Relaxed point defects in CdBeSe2 (Pna21)

Each is one defect in a periodic cell, named by the atoms that it adds and removes. Nearby atoms may have rearranged, and its site needn't be the most stable one. Unless it was free, the lattice is the bulk crystal's, which may come from another functional.

One Cd vacancy (Be16Cd15Se32), relaxed in r2SCAN:
63
Lattice="-6.7872 -8.0318 6.525 0 -16.0637 13.0499 13.5744 16.0637 0" pbc="T T T"
Se 12.883 14.901 0.536
Se 6.087 6.752 0.711
Se 1.988 1.454 1.026
Cd -0.601 -0.995 3.114
Be 2.628 1.234 3.283
Be 9.62 9.086 3.272
Cd 6.252 7.141 3.386
Se 4.089 2.821 3.894
Se 10.932 10.811 3.904
Se 3.667 -0.69 4.172
Se 0.35 -3.223 4.263
Se 7.125 4.778 4.26
Be 10.852 6.564 6.261
Cd 0.641 -7.03 6.481
Cd -2.92 -4.962 6.528
Be 0.481 -3.066 6.509
Be 3.852 -1.053 6.451
Cd 7.396 0.917 6.531
Cd 3.992 3.022 6.54
Be 7.183 5.044 6.511
Se 2.723 -2.925 7.059
Se 6.035 -1.349 7.121
Se 9.408 5.256 7.162
Se 12.816 6.841 7.159
Se -0.454 -4.866 7.52
Se 6.436 3.18 7.534
Se 3.097 0.74 7.558
Cd 2.724 -3.032 9.701
Cd 6.209 -0.992 9.747
Cd -3.98 -11.068 9.831
Cd -0.645 -9.032 9.84
Be 2.919 -7.026 9.808
Be -0.52 -5.05 9.78
Be 9.73 1.018 9.797
Be 6.302 3.002 9.782
Se 0.732 -6.83 10.411
Se 4.138 -5.192 10.352
Se 7.546 1.212 10.381
Se 10.976 2.803 10.41
Se 0.394 -11.258 10.823
Se 3.805 -8.799 10.818
Se 7.177 -3.206 10.839
Se 3.767 -0.824 10.759
Se 10.558 -0.766 10.833
Cd -2.608 -13.221 13.031
Be 0.636 -11.059 13.045
Cd 4.006 -4.978 13.01
Be 3.972 -8.979 13.054
Be 7.304 -3.004 13.075
Be 10.747 -1.062 13.088
Cd 7.388 -7.079 13.293
Se 2.712 -10.701 13.692
Se 9.443 -2.806 13.7
Se -3.746 -15.317 14.095
Se 3.062 -7.2 14.065
Se 6.408 -4.765 14.086
Se 0.085 -13.06 14.182
Cd -3.953 -19.082 16.335
Cd 2.827 -11.007 16.323
Be 6.386 -5.073 16.325
Be -0.431 -13.092 16.458
Se 7.567 -6.772 17.045
Se 0.609 -14.877 17.186
